Relaxed point defects in Nb10C7 (C2/m)

Each is one defect in a periodic cell, named by the atoms that it adds and removes. Nearby atoms may have rearranged, and its site needn't be the most stable one. Unless it was free, the lattice is the bulk crystal's, which may come from another functional.

One interstitial N atom (C28NNb40), relaxed in LDA with the lattice free:
69
Lattice="-4.5074 7.7483 5.0852 4.5074 7.7483 -5.0852 -1.7782 0 -10.1835" pbc="T T T"
C 1.812 6.195 -12.725
C 1.812 9.332 -12.72
Nb 0.117 3.098 -11.512
Nb 0.081 12.467 -11.534
Nb 0.021 6.14 -11.389
Nb 2.638 7.778 -11.389
Nb 0.007 9.358 -11.409
N 0.913 4.665 -10.179
C 0.913 7.769 -10.179
Nb 1.805 6.14 -8.969
Nb -0.812 7.778 -8.969
Nb -0.874 1.555 -8.927
Nb 1.819 9.358 -8.949
Nb -0.874 13.922 -8.941
Nb -0.917 4.736 -8.841
Nb -0.948 10.81 -8.819
C 0.002 3.11 -7.63
C -2.7 4.657 -7.638
C 0.014 6.195 -7.633
C 0.014 9.332 -7.637
C -2.683 10.858 -7.643
C 0.018 12.405 -7.635
Nb -1.734 3.061 -6.453
Nb 0.973 4.722 -6.427
Nb 0.967 10.797 -6.447
Nb -1.764 12.484 -6.432
Nb -1.808 6.174 -6.332
Nb -4.581 7.764 -6.308
Nb 0.808 7.757 -6.293
Nb -1.807 9.303 -6.345
C -0.896 1.576 -5.086
C -3.594 6.205 -5.094
C 1.802 6.208 -5.087
C -0.897 7.761 -5.084
C -3.594 9.308 -5.094
C 1.802 9.313 -5.087
C -0.888 13.954 -5.09
Nb 0.001 6.172 -3.867
Nb -2.608 7.764 -3.879
Nb 2.797 7.757 -3.881
Nb 0.002 9.341 -3.852
Nb -2.798 10.846 -3.761
Nb -0.058 3.05 -3.727
Nb -2.762 4.719 -3.739
Nb 2.631 4.722 -3.747
Nb -0.04 12.478 -3.717
C 0.889 4.672 -2.551
C -1.802 6.201 -2.552
C -1.79 9.325 -2.551
C -1.802 3.104 -2.549
C 0.899 10.852 -2.54
C -1.792 12.421 -2.538
Nb -0.863 4.729 -1.372
Nb -0.845 10.798 -1.361
Nb -0.905 1.592 -1.237
Nb -3.617 6.179 -1.24
Nb -1.001 7.763 -1.205
Nb -3.611 9.347 -1.248
Nb -0.905 13.92 -1.222
C -0.006 0.013 -0.005
C -0.015 6.206 0.001
C -2.705 7.766 -0.002
C -0.007 9.325 -0.003
Nb -1.794 6.179 1.236
Nb -4.41 7.763 1.201
Nb -1.799 9.347 1.244
Nb -1.871 3.049 1.358
C -3.609 6.201 2.549
C -3.621 9.325 2.548
